Relaxed structures from a DFT study of a free-standing (111) film of 5 cation layers cut from cubic P-43m HfO2; in-plane lattice relaxed, with areas as cut, bare

They can include metastable forms, forms that only their symmetry keeps from distorting, and reference structures, such as a clean host or a free molecule. Many lattices were held, and may come from another functional. Learned potentials proposed many of the starting structures, and made any amorphous part.

A film (20 Hf and 40 O atoms), relaxed in r2SCAN+rVV10 with its symmetry held with the lattice free:
60
Lattice="6.9323 0 0 3.4662 6.0036 0 0 0 28" pbc="T T F"
O 1.645 0.95 6.989
O 5.287 0.95 6.989
O 3.466 4.104 6.989
O 6.932 4.002 7.224
Hf 3.466 2.001 7.604
Hf 6.932 2.003 7.957
Hf 5.201 5.002 7.957
Hf 8.664 5.002 7.957
O 3.466 0.208 8.659
O 1.913 2.898 8.659
O 5.019 2.898 8.659
O 0 0 8.767
O 6.932 2.169 10.063
O 5.344 4.919 10.063
O 8.52 4.919 10.063
O 3.466 2.001 10.54
Hf 0 0 10.82
Hf 3.466 0.024 10.978
Hf 1.754 2.99 10.978
Hf 5.179 2.99 10.978
O 1.562 0.902 11.694
O 5.37 0.902 11.694
O 3.466 4.199 11.694
O 6.932 4.002 11.841
O 3.466 0.181 13.143
O 1.89 2.911 13.143
O 5.043 2.911 13.143
O 0 0 13.548
Hf 6.932 4.002 13.881
Hf 1.724 0.995 14.059
Hf 5.208 0.995 14.059
Hf 3.466 4.013 14.059
O 6.932 2.186 14.76
O 5.359 4.91 14.76
O 8.505 4.91 14.76
O 3.466 2.001 14.946
O 1.592 0.919 16.217
O 5.341 0.919 16.217
O 3.466 4.166 16.217
O 6.932 4.002 16.591
Hf 3.466 2.001 17.008
Hf 6.932 2.003 17.107
Hf 5.201 5.002 17.107
Hf 8.664 5.002 17.107
O 3.466 0.155 17.832
O 1.868 2.924 17.832
O 5.065 2.924 17.832
O 0 0 17.998
O 6.932 2.133 19.238
O 5.313 4.937 19.238
O 8.551 4.937 19.238
O 3.466 2.001 19.506
Hf 0 0 20.098
Hf 5.208 3.007 20.077
Hf 8.656 3.007 20.077
Hf 6.932 5.993 20.077
O 1.649 0.952 20.893
O 5.283 0.952 20.893
O 3.466 4.099 20.893
O 6.932 4.002 21.011
